Relaxed structures: I4/mmm In(101) on Pm-3m MgPd(111)

7 cells of In(101) on 4 of MgPd(111), with [12-1] along [10-1]; the film is strained by +1.6% and +0.9% in the plane and −2.0% along its normal. The learned potential PET-MAD placed the film on the substrate, for up to three pairs of terminations. DFT then relaxed up to 6 Å on each side of the interface, with the rest of the substrate held and the rest of the film rigid, and the same atoms of each slab alone.

The interface (In35Mg28Pd28), relaxed in r2SCAN+rVV10:
91
Lattice="8.8875 0 0 -4.4437 7.6968 0 0 0 38.4" pbc="T T F"
Mg 0.004 2.569 7.221
Mg 4.448 2.569 7.221
Mg -2.218 6.417 7.221
Mg 2.226 6.417 7.221
Pd 2.224 1.285 8.255
Pd 6.668 1.285 8.255
Pd 0.002 5.133 8.255
Pd 4.446 5.133 8.255
Mg 0.004 0.002 8.995
Mg 4.447 0.002 8.995
Mg -2.218 3.85 8.995
Mg 2.225 3.85 8.995
Pd 0.003 2.566 9.946
Pd 4.447 2.566 9.946
Pd -2.219 6.415 9.946
Pd 2.225 6.415 9.946
Mg 2.224 1.282 10.874
Mg 6.667 1.282 10.874
Mg 0.002 5.131 10.874
Mg 4.445 5.131 10.874
Pd 0.001 0 11.748
Pd 4.445 0 11.748
Pd -2.221 3.848 11.748
Pd 2.223 3.848 11.748
Mg 0 2.566 12.644
Mg 4.444 2.566 12.644
Mg -2.222 6.414 12.644
Mg 2.222 6.414 12.644
Pd 2.222 1.283 13.551
Pd 6.666 1.283 13.551
Pd 0 5.131 13.551
Pd 4.444 5.131 13.551
Mg 4.446 0.01 14.466
Mg 2.237 3.84 14.464
Mg 6.659 3.842 14.466
Mg -4.436 7.694 14.494
Pd 0.004 2.57 15.342
Pd -2.212 6.407 15.347
Pd 2.22 6.412 15.341
Pd 4.45 2.559 15.411
Mg 2.217 1.28 16.294
Mg 6.676 1.276 16.299
Mg 0.005 5.129 16.265
Mg 4.45 5.143 16.291
Pd 0.008 0.007 17.213
Pd 4.439 0.021 17.184
Pd 2.257 3.843 17.18
Pd 6.65 3.833 17.181
Mg 0.007 2.598 18.005
Mg -2.208 6.403 18.006
Mg 2.208 6.412 17.999
Mg 4.453 2.564 18.163
Pd 2.12 1.225 19.032
Pd 6.792 1.226 19.048
Pd 0.004 5.148 18.969
Pd 4.446 5.234 19.027
In 4.44 0.064 19.963
In 2.237 3.839 19.967
In 6.645 3.834 19.965
In 2.879 6.802 20.833
In 0.051 1.788 20.852
In -2.906 6.76 20.864
In 4.409 2.624 21.64
In 0.004 5.199 21.77
In 1.855 3.384 23.218
In 4.995 0.036 23.253
In -2.452 4.383 23.259
In 1.939 0.289 23.521
In 7.636 1.578 23.529
In 3.723 5.93 23.536
In 8.792 0.106 26.038
In 5.618 1.205 26.038
In 2.444 2.305 26.038
In -0.73 3.405 26.038
In 4.984 4.504 26.038
In 1.809 5.604 26.038
In -1.365 6.703 26.038
In 3.701 0.848 28.608
In 0.527 1.948 28.608
In 6.24 3.047 28.608
In 3.066 4.147 28.608
In -0.108 5.246 28.608
In -3.282 6.346 28.608
In 2.431 7.445 28.608
In 1.787 0.499 31.283
In 7.501 1.598 31.283
In 4.327 2.698 31.283
In 1.153 3.797 31.283
In -2.021 4.897 31.283
In 3.692 5.997 31.283
In 0.518 7.096 31.283

The strained slab of I4/mmm In(101) alone (In35), relaxed in r2SCAN+rVV10:
35
Lattice="8.8875 0 0 -4.4437 7.6968 0 0 0 24" pbc="T T F"
In 4.094 0.53 6.714
In 0.919 1.629 6.714
In 6.633 2.73 6.714
In 3.461 3.829 6.715
In 0.286 4.928 6.714
In -2.888 6.027 6.717
In 2.825 7.127 6.714
In 2.037 0.3 9.373
In 7.75 1.4 9.372
In 4.576 2.498 9.372
In 1.403 3.598 9.371
In -1.772 4.696 9.372
In 3.941 5.798 9.372
In 0.766 6.895 9.371
In 0.086 0.005 11.989
In 5.799 1.104 11.989
In 2.625 2.204 11.989
In -0.549 3.303 11.989
In 5.164 4.403 11.989
In 1.99 5.502 11.989
In -1.184 6.602 11.989
In 3.882 0.747 14.559
In 0.707 1.846 14.559
In 6.421 2.946 14.559
In 3.247 4.045 14.559
In 0.073 5.145 14.559
In -3.102 6.245 14.559
In 2.612 7.344 14.559
In 1.968 0.398 17.234
In 7.682 1.497 17.234
In 4.508 2.597 17.234
In 1.333 3.696 17.234
In -1.841 4.796 17.234
In 3.873 5.896 17.234
In 0.699 6.995 17.234

The interface (In35Mg28Pd28), relaxed in r2SCAN+rVV10:
91
Lattice="8.8875 0 0 -4.4437 7.6968 0 0 0 38.4" pbc="T T F"
Pd 2.224 1.286 7.17
Pd 6.668 1.286 7.17
Pd 0.003 5.135 7.17
Pd 4.446 5.135 7.17
Mg 0.003 0.002 7.793
Mg 4.447 0.002 7.793
Mg -2.219 3.851 7.793
Mg 2.225 3.851 7.793
Pd 0.003 2.568 8.687
Pd 4.447 2.568 8.687
Pd -2.219 6.416 8.687
Pd 2.225 6.416 8.687
Mg 2.223 1.283 9.674
Mg 6.667 1.283 9.674
Mg 0.001 5.131 9.674
Mg 4.445 5.131 9.674
Pd 0.001 0 10.562
Pd 4.445 0 10.562
Pd -2.221 3.849 10.562
Pd 2.223 3.849 10.562
Mg 0 2.565 11.425
Mg 4.444 2.565 11.425
Mg -2.222 6.413 11.425
Mg 2.222 6.413 11.425
Pd 2.222 1.283 12.34
Pd 6.666 1.283 12.34
Pd 0 5.131 12.34
Pd 4.444 5.131 12.34
Mg 0 0 13.247
Mg 4.444 0 13.247
Mg -2.222 3.848 13.247
Mg 2.222 3.848 13.247
Pd 0 2.562 14.11
Pd -2.227 6.404 14.149
Pd 4.452 2.577 14.151
Pd 2.237 6.401 14.153
Mg 2.24 1.274 15.012
Mg 6.66 1.272 15.022
Mg 0.002 5.14 15.023
Mg 4.447 5.13 15.14
Pd 0.01 0 15.965
Pd 2.223 3.842 15.961
Pd 6.661 3.851 15.974
Pd 0 7.695 16.009
Mg -0.006 2.569 16.815
Mg 4.445 2.613 16.919
Mg -2.261 6.382 16.925
Mg 2.268 6.394 16.919
Pd 2.238 1.266 17.636
Pd 6.643 1.277 17.645
Pd 0.015 5.157 17.652
Pd 4.446 5.128 18.053
Mg -0.024 0.143 18.645
Mg 2.099 3.784 18.636
Mg -2.097 3.779 18.651
Mg 0.011 7.691 18.722
In 2.152 1.319 20.352
In 6.698 1.313 20.396
In -0.03 5.066 20.402
In 4.442 3.32 20.515
In -2.899 6.028 20.524
In 2.839 6.06 20.452
In 0.028 2.524 21.963
In -0.057 7.69 21.985
In 2.727 2.084 23.304
In 5.58 3.607 23.432
In 2.539 5.204 23.353
In -3.577 6.945 23.396
In 6.89 0.771 23.485
In -0.651 5.183 23.494
In 8.376 0.5 26.096
In 5.202 1.6 26.096
In 2.027 2.699 26.096
In -1.147 3.799 26.096
In 4.567 4.898 26.096
In 1.393 5.998 26.096
In -1.782 7.097 26.096
In 1.378 0.86 28.666
In 7.091 1.959 28.666
In 3.917 3.059 28.666
In 0.743 4.158 28.666
In -2.431 5.258 28.666
In 3.283 6.357 28.666
In 0.108 7.457 28.666
In 6.437 0.128 31.341
In 3.263 1.227 31.341
In 0.089 2.327 31.341
In 5.802 3.426 31.341
In 2.628 4.526 31.341
In -0.546 5.625 31.341
In -3.72 6.725 31.341
